Monoclinic ZrTi5Sn2O from first principles

ZrTi5Sn2O was modelled from Ti6Sn2O (P-3m1; itself a constructed crystal) by replacing 16.7% of the Ti by Cr in an ordered pattern, then replacing Cr by Zr.

How was it computed?
Structure relaxed by r2SCAN in our DFT code. Also run on that structure: the hybrid HSE06 (our DFT code). Relaxed separately: PBEsol (our DFT code) and the machine-learned potential SevenNet-0.

Computing times, on virtual CPUs of a shared Intel Xeon server
Method | k-points | One run
r2SCAN (our DFT code) | 6×6×7 | 3.3 min on 1 CPU
r2SCAN (VASP) | 6×6×7 | not given
PBEsol (our DFT code) | 6×6×7 | 2.1 min on 1 CPU
HSE06 (our DFT code) | 6×6×7 | 4 min on 6 CPUs
HSE06 (VASP) | 3×3×4 | not given
SevenNet-0 | n/a | under 1 s on 1 CPU
PBEsol+DMFT (w2dynamics) | 8×6×6 | not given
One run is the wall time to compute the 9-atom cell from scratch, at fixed geometry with those k-points, plus any analysis of its bands, orbitals and charges, which differs between methods. DMFT's k-points and times are for primitive cells, which can have fewer atoms, and one run covers its bands and all the iterations of its loop.

HSE06 tends to make a metal's bands too wide and its moments too large, so a GGA is often nearer to measurement. The density of states is a broadened average over interpolated bands, and can be 20% or more from the value at the Fermi level itself.

Where are the atoms?
{"space_group": "Cm (No. 8)", "abc_angstrom": [10.604, 5.895, 4.824], "angles": [90, 90.13, 90], "sites": [["O", "2a", 0.0075, 0, 0.0059], ["Zr", "2a", 0.8268, 0, 0.7491], ["Ti", "2a", 0.1713, 0, 0.2573], ["Ti", "4b", 0.0746, 0.2471, 0.7313], ["Ti", "4b", 0.4252, 0.2529, 0.2621], ["Sn", "2a", 0.6632, 0, 0.2458], ["Sn", "2a", 0.3315, 0, 0.7551]]}

What does the calculation predict?
Property | Method and value
Formation energy (eV/atom) | r2SCAN gives −0.937, PBEsol gives −0.944
Volume per atom (Å³) | r2SCAN gives 16.76, PBEsol gives 16.33, SevenNet-0 gives 16.89
Bulk modulus (GPa) | SevenNet-0 gives 116
Density of states at E_F (states/eV per atom) | r2SCAN gives 0.84, HSE06 gives 0.57, PBEsol gives 0.96

It has no band gap in r2SCAN, and the states at the Fermi level are mainly Ti d. It has none in HSE06 either. Dynamical mean-field theory (PBEsol+DMFT in w2dynamics; U = 4.6 eV and J = 0.57 eV on Ti d; a static U of 8 eV on O p) describes the paramagnet at 600 K. Such results depend on U and J, and some true Mott insulators stay metals. The paramagnet is a Fermi liquid. It has a mass enhancement of 1.3 and no large unscreened d moment.

What is known of its stability?
At 0 K, SevenNet-0 finds no imaginary vibration in a supercell of 72 atoms.